Relaxed surfaces of ZnNi2Ba4 (P-3m1)

Miller indices refer to the conventional cell with roughly a = 4.2 Å, c = 16.3 Å. A slab's termination, or an adsorbate's site, needn't be the most stable one. Unless it was free, the lattice is the bulk crystal's, which may come from another functional.

A (0001) slab (4 Ba, 2 Ni and 1 Zn atoms), relaxed in PBEsol with the first 2 atoms held:
7
Lattice="4.2342 0 0 -2.1171 3.6669 0 0 0 28.1319" pbc="T T F"
Ba 2.117 1.222 11.424
Ba 0 2.445 15.22
Ba 0 2.445 7.932
Ni 2.117 1.222 17.41
Zn 0 0 17.731
Ni 0 2.445 18.059
Ba 2.117 1.222 20.163
